Relaxed point defects in SnNb8O21 (P2/c)

Each is one defect in a periodic cell, named by the atoms that it adds and removes. Nearby atoms may have rearranged, and its site needn't be the most stable one. Unless it was free, the lattice is the bulk crystal's, which may come from another functional.

Nb in place of one Sn atom (Nb65O168Sn7, charge +3), loosely relaxed in r2SCAN:
240
Lattice="-0.3398 0 11.1555 -0.1699 -9.7872 5.5777 27.1644 0 -0.1131" pbc="T T T"
O 14.729 -0.188 0.482
Nb 16.49 -1.142 0.913
O 4.856 -0.303 1.243
O 22.227 -0.255 1.436
O 3.593 -2.831 1.79
Nb 10.428 -1.36 1.753
O 8.682 -2.198 1.862
O 25.756 -2.158 2.088
O 20.889 -2.863 2.228
O 12.243 -0.36 2.155
O 15.892 -2.115 2.355
O 24.512 -4.519 2.64
Nb 4.378 -1.29 2.698
Nb 22.616 -3.612 2.767
O 2.479 -0.382 2.829
O 19.485 -0.197 3.045
O 19.514 -5.103 3.051
O 11.14 -2.68 3.119
O 14.698 -4.446 3.194
O 6.094 -2.031 3.25
O 1.236 -2.744 3.385
Nb 25.326 -6.064 3.557
O 9.744 -5.247 3.558
O 18.254 -2.728 3.562
Nb 25.319 -1.168 3.553
O 9.728 -0.402 3.603
Nb 7.827 -6.204 3.723
Nb 16.358 -3.662 3.714
O 23.394 -2.067 3.676
Nb 7.78 -1.312 3.782
O 4.769 -4.646 4.037
Sn 13.518 -6.031 4.075
O -0.114 -5.361 4.187
O 22.145 -4.591 4.226
Sn 13.551 -1.099 4.204
O -0.121 -0.465 4.189
Nb 19.096 -6.117 4.522
Nb 10.577 -3.773 4.543
Nb 19.086 -1.21 4.512
O 3.526 -7.006 4.584
O 17.155 -5.173 4.645
O 3.521 -2.11 4.585
O 17.085 -0.269 4.585
Nb 1.594 -6.091 4.7
O 8.657 -2.833 4.691
Nb 1.585 -1.198 4.698
O 8.826 -7.635 4.79
O 25.67 -7.607 4.878
O 25.669 -2.711 4.878
O 20.786 -6.845 5.015
O 12.197 -4.605 5.037
O 20.774 -1.941 5.003
O 15.805 -7.511 5.137
O 15.799 -2.607 5.139
O 7.392 -5.202 5.177
O 7.342 -0.318 5.229
O 24.426 -5.239 5.425
O 24.42 -0.347 5.426
Nb 4.313 -8.549 5.494
Nb 4.311 -3.651 5.49
O 2.401 -9.447 5.619
Nb 22.522 -6.135 5.556
O 2.406 -4.55 5.62
Nb 22.516 -1.242 5.554
O 19.423 -9.466 5.843
O 19.426 -4.574 5.845
O 11.018 -2.306 5.906
O 14.637 -0.294 5.929
O 6.069 -7.838 6.009
O 14.611 -5.227 5.972
O 6.065 -2.968 6.045
O 1.158 -7.08 6.169
O 1.154 -2.185 6.17
Nb 25.228 -8.594 6.345
O 11.689 -7.471 6.304
O 9.713 -4.734 6.34
Nb 25.229 -3.696 6.345
O 18.159 -2.043 6.341
O 9.722 -9.487 6.406
O 18.175 -6.938 6.353
Nb 7.742 -8.585 6.527
O 23.305 -7.682 6.464
Nb 16.276 -6.008 6.484
Nb 7.763 -3.693 6.508
O 23.301 -2.789 6.463
Nb 16.296 -1.121 6.503
O 4.678 -5.201 6.821
O 4.679 -0.311 6.819
O 26.942 -9.328 6.86
Nb 13.133 -8.943 6.864
O 26.942 -4.432 6.859
Sn 13.396 -3.737 6.899
O 22.06 -5.151 7.015
O 22.055 -0.259 7.012
Nb 19.003 -8.459 7.304
Nb 19.001 -3.574 7.307
Nb 10.49 -1.236 7.324
O 17.032 -9.37 7.417
O 3.435 -7.724 7.368
Nb 10.589 -6.162 7.373
O 17.06 -4.477 7.45
O 3.434 -2.832 7.368
Nb 1.496 -8.628 7.481
O 8.624 -7.089 7.487
Nb 1.493 -3.729 7.484
O 8.583 -2.169 7.493
O 25.584 -7.051 7.666
O 25.583 -2.156 7.666
O 20.701 -7.757 7.817
O 20.705 -2.872 7.813
O 12.14 -0.389 7.821
O 15.672 -7.026 7.901
O 12.112 -5.21 7.86
O 15.701 -2.152 7.92
O 7.311 -9.595 7.984
O 7.345 -4.708 7.967
O 24.339 -9.412 8.217
O 24.339 -4.518 8.216
Nb 22.43 -8.503 8.341
Nb 4.203 -6.179 8.276
Nb 22.43 -3.609 8.344
Nb 4.187 -1.279 8.274
O 2.311 -5.275 8.405
O 2.311 -0.38 8.407
O 14.299 -9.14 8.581
O 19.328 -5.109 8.63
O 19.356 -0.21 8.62
O 10.938 -2.676 8.71
O 10.966 -7.602 8.782
O 5.951 -6.941 8.788
O 14.523 -4.446 8.78
O 5.921 -2.033 8.843
O 1.067 -7.636 8.954
O 1.068 -2.739 8.955
O 18.007 -7.613 9.137
Nb 25.142 -6.062 9.131
O 9.649 -5.322 9.116
O 18.079 -2.716 9.149
Nb 25.146 -1.169 9.135
Nb 16.156 -8.527 9.243
Nb 7.661 -6.279 9.236
O 9.642 -0.345 9.178
O 23.219 -6.962 9.253
Nb 16.187 -3.656 9.283
O 23.219 -2.068 9.256
Nb 7.616 -1.347 9.279
Sn 13.337 -1.199 9.54
O 4.588 -9.53 9.606
O 4.595 -4.649 9.613
O 21.971 -9.483 9.803
Sn 13.361 -5.995 9.761
O -0.296 -5.36 9.765
O 21.971 -4.596 9.803
O -0.295 -0.465 9.766
Nb 18.909 -6.104 10.101
Nb 10.38 -3.79 10.1
Nb 18.923 -1.199 10.085
Nb 10.366 -8.686 10.172
O 3.347 -7.003 10.158
O 16.97 -5.161 10.24
O 8.468 -2.851 10.246
O 3.338 -2.112 10.159
O 16.98 -0.276 10.23
O 8.459 -7.749 10.273
Nb 1.406 -6.1 10.268
Nb 1.408 -1.199 10.283
O 25.499 -7.607 10.454
O 25.5 -2.715 10.452
O 12.014 -9.497 10.64
O 20.594 -6.844 10.595
O 12.039 -4.522 10.629
O 20.603 -1.949 10.603
O 15.622 -7.495 10.672
O 7.23 -5.243 10.722
O 15.603 -2.558 10.696
O 7.294 -0.278 10.745
O 24.249 -5.241 11.005
O 24.253 -0.347 11.004
Nb 4.126 -8.547 11.065
Nb 22.341 -6.139 11.131
Nb 4.101 -3.662 11.061
Nb 22.342 -1.246 11.133
O 2.228 -9.445 11.2
O 2.221 -4.556 11.196
O 19.221 -9.464 11.401
O 19.244 -4.575 11.419
O 10.794 -2.258 11.48
O 5.86 -7.83 11.62
O 10.823 -7.225 11.553
O 14.451 -5.212 11.569
O 5.852 -2.95 11.595
O 0.981 -7.081 11.746
O 0.977 -2.189 11.75
Nb 25.057 -8.592 11.92
O 17.989 -6.946 11.93
O 9.51 -4.622 11.933
Nb 25.06 -3.701 11.92
O 9.472 -9.526 11.972
O 23.134 -7.682 12.039
Nb 7.503 -3.777 12.011
O 23.137 -2.788 12.041
O 17.978 -2.042 11.96
Nb 7.551 -8.551 12.117
Nb 16.117 -6.001 12.086
O 26.77 -9.326 12.44
O 4.509 -5.201 12.404
O 26.771 -4.435 12.44
Sn 13.198 -8.611 12.499
Sn 13.189 -3.715 12.499
O 21.887 -5.152 12.59
Nb 18.844 -8.458 12.882
Nb 10.318 -6.094 12.94
Nb 18.855 -3.58 12.905
O 16.907 -9.389 13.015
O 3.261 -7.725 12.951
O 16.889 -4.482 13.023
Nb 1.321 -8.618 13.064
O 8.417 -7.079 13.089
Nb 1.324 -3.735 13.072
O 25.416 -7.052 13.244
O 20.548 -7.761 13.375
O 11.973 -5.277 13.388
O 15.552 -7.068 13.496
O 7.13 -4.712 13.54
O 7.15 -9.586 13.575
O 24.168 -9.413 13.793
Nb 22.271 -8.504 13.924
Nb 4.051 -6.19 13.86
O 2.15 -5.277 13.985
O 14.372 -9.385 14.336
O 10.804 -7.536 14.419
O 5.796 -6.93 14.395
O 0.899 -7.634 14.537
O 17.925 -7.624 14.718
O 23.055 -6.961 14.832
Nb 16.015 -8.548 14.855
O 4.427 -9.532 15.19
O 21.804 -9.487 15.382
Nb 10.21 -8.7 15.728
O 11.967 -9.522 16.235

Nb in place of one Sn atom (Nb65O168Sn7, charge +2, atomic moments summing to 0.9 μB), loosely relaxed in r2SCAN:
240
Lattice="-0.3398 0 11.1555 -0.1699 -9.7872 5.5777 27.1644 0 -0.1131" pbc="T T T"
O 14.783 -0.198 0.465
Nb 16.466 -1.13 0.91
O 4.849 -0.303 1.241
O 22.235 -0.253 1.44
O 3.594 -2.832 1.788
Nb 10.476 -1.325 1.76
O 8.694 -2.188 1.871
O 25.756 -2.157 2.091
O 20.889 -2.868 2.233
O 12.203 -0.334 2.206
O 15.903 -2.121 2.363
O 24.516 -4.518 2.642
Nb 4.38 -1.292 2.7
Nb 22.609 -3.608 2.766
O 2.475 -0.383 2.828
O 19.517 -5.106 3.053
O 11.129 -2.684 3.121
O 19.515 -0.206 3.052
O 14.698 -4.454 3.199
O 6.093 -2.032 3.24
O 1.237 -2.745 3.382
Nb 25.323 -6.061 3.558
O 9.734 -5.244 3.555
O 18.262 -2.733 3.569
Nb 25.317 -1.165 3.555
O 9.71 -0.397 3.606
Nb 7.821 -6.199 3.722
Nb 16.359 -3.663 3.708
O 23.395 -2.066 3.679
Nb 7.786 -1.312 3.775
O 4.763 -4.647 4.036
Sn 13.51 -6.032 4.082
O -0.115 -5.36 4.188
O 22.151 -4.59 4.229
Sn 13.544 -1.099 4.178
O -0.12 -0.466 4.19
Nb 19.093 -6.112 4.518
Nb 10.569 -3.77 4.544
Nb 19.084 -1.211 4.509
O 3.522 -7.006 4.582
O 17.16 -5.177 4.648
O 3.52 -2.112 4.583
O 17.11 -0.283 4.599
Nb 1.593 -6.091 4.699
O 8.648 -2.834 4.686
Nb 1.586 -1.199 4.697
O 8.797 -7.63 4.774
O 25.671 -7.605 4.881
O 25.671 -2.711 4.88
O 20.79 -6.843 5.02
O 12.191 -4.602 5.036
O 20.779 -1.944 5.017
O 15.812 -7.513 5.142
O 15.814 -2.618 5.146
O 7.378 -5.197 5.172
O 7.342 -0.317 5.221
O 24.43 -5.238 5.428
O 24.426 -0.346 5.428
Nb 4.311 -8.548 5.494
Nb 4.313 -3.651 5.492
O 2.397 -9.448 5.619
Nb 22.519 -6.135 5.555
O 2.402 -4.552 5.62
Nb 22.513 -1.243 5.554
O 19.432 -9.465 5.848
O 19.432 -4.573 5.847
O 11.002 -2.301 5.904
O 14.644 -0.301 5.929
O 6.057 -7.833 6.006
O 14.609 -5.24 5.982
O 6.058 -2.963 6.038
O 11.534 -7.453 6.225
O 1.157 -7.081 6.168
O 1.155 -2.187 6.168
Nb 25.227 -8.593 6.348
O 9.693 -4.718 6.34
Nb 25.228 -3.695 6.347
O 9.689 -9.497 6.387
O 18.181 -6.939 6.358
O 18.169 -2.046 6.355
Nb 7.735 -8.581 6.529
O 23.306 -7.681 6.468
Nb 16.279 -6.012 6.489
Nb 7.761 -3.69 6.511
O 23.305 -2.788 6.467
Nb 16.297 -1.127 6.502
Nb 13.135 -8.942 6.832
O 4.673 -5.201 6.82
O 4.675 -0.311 6.818
O 26.942 -9.327 6.861
O 26.942 -4.433 6.861
Sn 13.382 -3.756 6.907
O 22.065 -5.149 7.017
O 22.063 -0.257 7.016
Nb 18.996 -8.464 7.307
Nb 10.564 -6.174 7.347
Nb 19.002 -3.577 7.31
Nb 10.49 -1.232 7.33
O 17.067 -9.377 7.438
O 3.433 -7.726 7.367
O 17.066 -4.476 7.447
O 3.433 -2.833 7.367
Nb 1.497 -8.629 7.482
O 8.609 -7.085 7.481
Nb 1.495 -3.733 7.484
O 8.575 -2.166 7.486
O 25.586 -7.049 7.669
O 25.586 -2.155 7.67
O 20.705 -7.758 7.827
O 20.71 -2.87 7.82
O 12.148 -0.397 7.807
O 15.718 -7.029 7.921
O 12.112 -5.244 7.852
O 15.71 -2.156 7.927
O 7.295 -9.591 7.98
O 7.33 -4.702 7.964
O 24.344 -9.41 8.219
O 24.344 -4.516 8.219
Nb 22.426 -8.499 8.342
Nb 4.211 -6.184 8.278
Nb 22.431 -3.606 8.344
Nb 4.194 -1.283 8.276
O 2.309 -5.276 8.405
O 2.309 -0.381 8.406
O 14.352 -9.184 8.621
O 19.335 -5.113 8.631
O 19.358 -0.212 8.629
O 10.932 -2.681 8.701
O 10.943 -7.592 8.774
O 5.95 -6.932 8.789
O 14.527 -4.461 8.784
O 5.923 -2.03 8.835
O 1.068 -7.637 8.953
O 1.069 -2.74 8.954
Nb 25.143 -6.06 9.134
O 9.621 -5.309 9.128
Nb 25.147 -1.168 9.137
Nb 16.143 -8.553 9.244
O 18.033 -7.623 9.15
O 18.086 -2.722 9.154
O 9.633 -0.352 9.177
O 23.223 -6.96 9.257
Nb 7.665 -6.257 9.259
Nb 16.187 -3.664 9.282
O 23.223 -2.066 9.259
Nb 7.624 -1.34 9.283
O 4.584 -9.532 9.605
O 4.59 -4.649 9.612
Sn 13.333 -1.183 9.555
Sn 13.346 -6.022 9.731
O 21.98 -9.484 9.807
O -0.293 -5.359 9.766
O 21.978 -4.594 9.806
O -0.293 -0.464 9.767
Nb 18.907 -6.117 10.095
Nb 10.38 -3.789 10.102
Nb 18.921 -1.206 10.092
Nb 10.369 -8.682 10.164
O 3.347 -7.004 10.157
O 16.981 -5.17 10.237
O 8.463 -2.842 10.244
O 3.339 -2.113 10.159
O 16.991 -0.279 10.232
O 8.455 -7.744 10.27
Nb 1.409 -6.098 10.268
Nb 1.411 -1.2 10.28
O 25.502 -7.606 10.457
O 25.501 -2.713 10.457
O 12.017 -9.487 10.639
O 20.605 -6.845 10.6
O 12.038 -4.531 10.62
O 20.611 -1.95 10.608
O 15.647 -7.506 10.691
O 7.226 -5.229 10.732
O 15.627 -2.577 10.706
O 7.273 -0.274 10.74
O 24.255 -5.24 11.007
O 24.258 -0.345 11.007
Nb 4.128 -8.547 11.066
Nb 22.34 -6.139 11.132
Nb 4.11 -3.661 11.064
Nb 22.343 -1.245 11.134
O 2.225 -9.447 11.2
O 2.22 -4.556 11.196
O 19.236 -9.467 11.409
O 19.251 -4.577 11.418
O 10.816 -7.216 11.541
O 10.789 -2.259 11.476
O 5.857 -7.832 11.613
O 14.454 -5.22 11.57
O 5.854 -2.947 11.591
O 0.983 -7.082 11.744
O 0.978 -2.19 11.747
Nb 25.057 -8.592 11.922
O 18.005 -6.945 11.941
O 9.5 -4.614 11.935
Nb 25.059 -3.7 11.924
O 9.469 -9.52 11.971
O 23.137 -7.681 12.042
Nb 7.521 -3.746 12.034
O 23.138 -2.787 12.044
O 17.994 -2.042 11.957
Nb 7.555 -8.552 12.113
Nb 16.114 -6.013 12.077
O 26.771 -9.326 12.44
O 4.504 -5.2 12.403
O 26.771 -4.435 12.441
Sn 13.203 -8.617 12.487
Sn 13.192 -3.723 12.486
O 21.894 -5.151 12.593
Nb 18.843 -8.463 12.883
O 3.261 -7.726 12.949
Nb 10.315 -6.094 12.936
Nb 18.844 -3.577 12.89
O 16.914 -9.392 13.017
O 16.896 -4.484 13.021
Nb 1.322 -8.622 13.063
O 8.402 -7.068 13.075
Nb 1.325 -3.736 13.069
O 25.417 -7.051 13.248
O 20.552 -7.762 13.385
O 11.97 -5.275 13.384
O 15.561 -7.067 13.505
O 7.12 -4.702 13.539
O 7.144 -9.582 13.569
O 24.174 -9.412 13.797
Nb 22.269 -8.501 13.924
Nb 4.05 -6.191 13.861
O 2.145 -5.278 13.984
O 14.379 -9.388 14.33
O 10.777 -7.531 14.386
O 5.787 -6.931 14.39
O 0.899 -7.635 14.535
O 17.928 -7.627 14.725
O 23.057 -6.96 14.835
Nb 16.018 -8.55 14.858
O 4.42 -9.534 15.188
O 21.811 -9.486 15.385
Nb 10.203 -8.682 15.725
O 11.97 -9.462 16.167

Sn in place of one O atom (Nb64O167Sn9, charge +2), loosely relaxed in r2SCAN:
240
Lattice="-0.3398 0 11.1555 -0.1699 -9.7872 5.5777 27.1644 0 -0.1131" pbc="T T T"
O 14.789 -0.382 0.439
Nb 16.427 -1.187 0.958
O 4.782 -0.251 1.254
O 22.283 -0.26 1.466
Nb 10.663 -1.182 1.707
O 3.619 -2.807 1.756
O 8.74 -2.102 1.826
O 25.747 -2.139 2.111
O 12.304 -0.381 2.228
O 20.881 -2.901 2.294
O 15.912 -2.214 2.416
O 24.519 -4.525 2.668
Nb 4.471 -1.331 2.713
Nb 22.586 -3.614 2.79
O 2.461 -0.468 2.881
O 11.088 -2.681 3.045
O 19.537 -5.162 3.101
O 19.537 -0.269 3.099
O 14.707 -4.518 3.226
O 6.168 -2.034 3.162
O 1.252 -2.764 3.397
O 9.763 -5.24 3.548
Nb 25.311 -6.071 3.585
O 18.271 -2.79 3.624
Nb 25.326 -1.187 3.617
O 9.753 -0.35 3.55
Nb 7.874 -6.15 3.695
Nb 16.348 -3.718 3.748
O 23.402 -2.075 3.708
Nb 7.878 -1.253 3.702
O 4.7 -4.647 3.983
Sn 13.459 -6.036 4.121
Sn 13.46 -1.143 4.12
O -0.095 -5.393 4.182
O -0.102 -0.484 4.173
Nb 1.838 -5.869 4.273
O 22.18 -4.619 4.271
O 3.533 -6.986 4.532
Nb 19.073 -6.159 4.55
Nb 10.577 -3.71 4.505
Nb 19.061 -1.262 4.549
O 8.653 -7.685 4.628
O 8.653 -2.79 4.627
O 3.514 -2.121 4.596
O 17.175 -5.243 4.695
Nb 1.593 -1.247 4.731
O 17.169 -0.347 4.695
O 25.692 -2.727 4.892
O 12.217 -4.514 5.017
O 25.734 -7.469 5.122
O 20.804 -6.885 5.079
O 7.381 -5.155 5.143
O 20.788 -1.996 5.071
O 15.838 -7.576 5.198
O 15.837 -2.684 5.203
O 7.383 -0.272 5.15
Nb 4.344 -8.494 5.509
O 24.455 -5.223 5.483
Nb 4.359 -3.657 5.496
O 24.438 -0.367 5.451
O 2.317 -9.32 5.6
Nb 22.494 -6.148 5.572
O 2.335 -4.576 5.606
Nb 22.468 -1.234 5.559
O 11 -7.108 5.839
O 11.002 -2.213 5.838
O 19.45 -9.515 5.885
O 19.451 -4.627 5.887
O 6.038 -7.773 5.984
O 14.622 -5.274 6.018
O 6.034 -2.909 5.965
O 14.623 -0.381 6.018
O 1.048 -2.204 6.198
O 9.661 -9.445 6.342
O 9.663 -4.552 6.342
O 18.189 -6.998 6.411
Nb 25.139 -3.629 6.373
O 18.188 -2.105 6.413
Nb 25.108 -8.753 6.453
Nb 7.768 -8.526 6.486
O 23.326 -7.692 6.526
Sn 0.074 -6.487 6.497
Nb 16.264 -6.071 6.532
Nb 7.772 -3.64 6.485
O 23.301 -2.79 6.503
Nb 16.267 -1.176 6.536
O 4.63 -5.186 6.791
O 4.644 -0.281 6.824
O -0.195 -9.185 6.936
Sn 13.376 -8.646 6.915
O 26.918 -4.497 6.878
Sn 13.373 -3.754 6.916
O 22.06 -0.268 7.045
O 22.079 -5.166 7.056
Nb 18.962 -8.535 7.334
O 3.332 -7.667 7.301
Nb 10.484 -6.077 7.298
Nb 18.985 -3.633 7.338
Nb 10.483 -1.177 7.293
O 8.553 -7 7.413
O 3.405 -2.817 7.361
O 8.559 -2.108 7.41
O 17.084 -9.442 7.482
Nb 1.633 -8.774 7.539
O 17.083 -4.548 7.485
Nb 1.569 -3.616 7.528
O 25.685 -6.962 7.677
O 25.644 -2.177 7.682
O 12.124 -5.273 7.81
O 12.126 -0.379 7.809
O 7.294 -9.521 7.936
O 20.688 -7.777 7.871
O 7.289 -4.634 7.932
O 20.703 -2.901 7.869
O 15.75 -7.108 7.987
O 15.748 -2.216 7.988
O 24.399 -9.369 8.267
Nb 4.229 -6.142 8.31
O 24.342 -4.516 8.28
Nb 4.263 -1.254 8.332
Nb 22.371 -8.491 8.356
O 2.221 -5.268 8.359
Nb 22.391 -3.64 8.391
O 2.275 -0.358 8.388
O 10.907 -7.578 8.628
O 10.909 -2.685 8.623
O 19.361 -5.164 8.677
O 19.364 -0.275 8.674
O 14.534 -9.409 8.804
O 5.919 -6.889 8.756
O 14.53 -4.521 8.805
O 5.956 -2.004 8.753
O 1.069 -7.608 8.853
O 1.019 -2.722 8.998
O 9.566 -5.247 9.13
O 9.576 -0.35 9.13
O 18.096 -7.685 9.205
O 18.095 -2.793 9.199
Nb 25.139 -1.216 9.155
Nb 16.173 -8.605 9.326
O 23.214 -6.979 9.284
Nb 7.666 -6.16 9.273
Nb 25.099 -6.022 9.265
Nb 16.17 -3.719 9.317
O 23.201 -2.086 9.297
Nb 7.688 -1.259 9.274
O 4.524 -4.602 9.538
O 4.559 -9.559 9.595
Sn 13.286 -6.041 9.703
O 26.846 -5.38 9.651
Sn 13.285 -1.142 9.701
O 26.836 -0.443 9.662
O 21.982 -9.505 9.832
O 21.963 -4.624 9.861
Nb 10.398 -8.607 10.09
O 3.323 -7.006 10.124
Nb 18.893 -6.159 10.127
Nb 10.397 -3.722 10.078
O 3.316 -2.068 10.148
Nb 18.862 -1.257 10.118
O 8.46 -7.686 10.199
O 8.475 -2.79 10.199
Nb 1.434 -1.076 10.193
Nb 1.446 -6.067 10.264
O 16.997 -5.242 10.274
O 16.997 -0.347 10.273
O 25.486 -7.615 10.498
O 25.472 -2.722 10.489
O 12.039 -9.41 10.593
O 12.039 -4.521 10.594
O 20.609 -6.899 10.662
O 7.204 -5.16 10.719
O 20.577 -2.019 10.68
O 7.207 -0.263 10.72
O 15.66 -7.576 10.782
O 15.664 -2.684 10.777
O 24.244 -5.257 11.05
O 24.266 -0.377 11.003
Nb 4.143 -8.56 11.072
O 2.186 -4.51 11.135
Nb 4.167 -3.623 11.077
Nb 22.261 -1.303 11.14
O 2.193 -9.463 11.206
Nb 22.302 -6.175 11.178
O 10.83 -7.107 11.41
O 10.833 -2.216 11.407
O 19.277 -9.518 11.466
O 5.843 -7.818 11.544
O 19.273 -4.626 11.467
O 5.868 -2.88 11.534
O 14.453 -5.274 11.594
O 0.969 -7.086 11.716
O 0.985 -2.06 11.73
O 9.486 -9.443 11.917
O 9.49 -4.55 11.913
Nb 25.04 -8.617 11.964
O 18.018 -6.998 11.994
Nb 25.038 -3.704 11.98
O 18.011 -2.104 11.995
Nb 7.582 -8.519 12.065
O 23.138 -7.703 12.094
Nb 16.098 -6.066 12.11
Nb 7.592 -3.621 12.061
O 23.115 -2.807 12.073
O 4.529 -5.17 12.309
O 26.764 -4.441 12.409
O 26.769 -9.339 12.457
Sn 13.206 -8.65 12.494
Sn 13.208 -3.754 12.493
O 21.893 -5.175 12.644
Nb 18.827 -8.519 12.919
O 3.256 -7.699 12.921
Nb 10.318 -6.068 12.866
Nb 1.264 -3.567 12.933
Nb 18.817 -3.629 12.917
Nb 1.305 -8.589 13.037
O 8.402 -7.001 12.981
O 16.919 -9.441 13.064
O 16.917 -4.545 13.064
O 25.416 -7.105 13.313
O 11.964 -5.275 13.383
O 7.126 -9.524 13.512
O 20.55 -7.8 13.451
O 7.14 -4.619 13.511
O 15.58 -7.105 13.566
O 2.183 -5.204 13.736
O 24.167 -9.455 13.83
Nb 4.137 -6.191 13.801
Nb 22.252 -8.526 13.964
O 10.746 -7.576 14.201
O 5.844 -6.897 14.283
O 14.365 -9.41 14.382
O 0.896 -7.62 14.559
O 17.939 -7.687 14.782
Nb 16.004 -8.601 14.891
O 23.081 -7.008 14.908
O 4.389 -9.522 15.18
O 21.804 -9.531 15.426
Nb 10.231 -8.604 15.658
O 11.871 -9.41 16.174
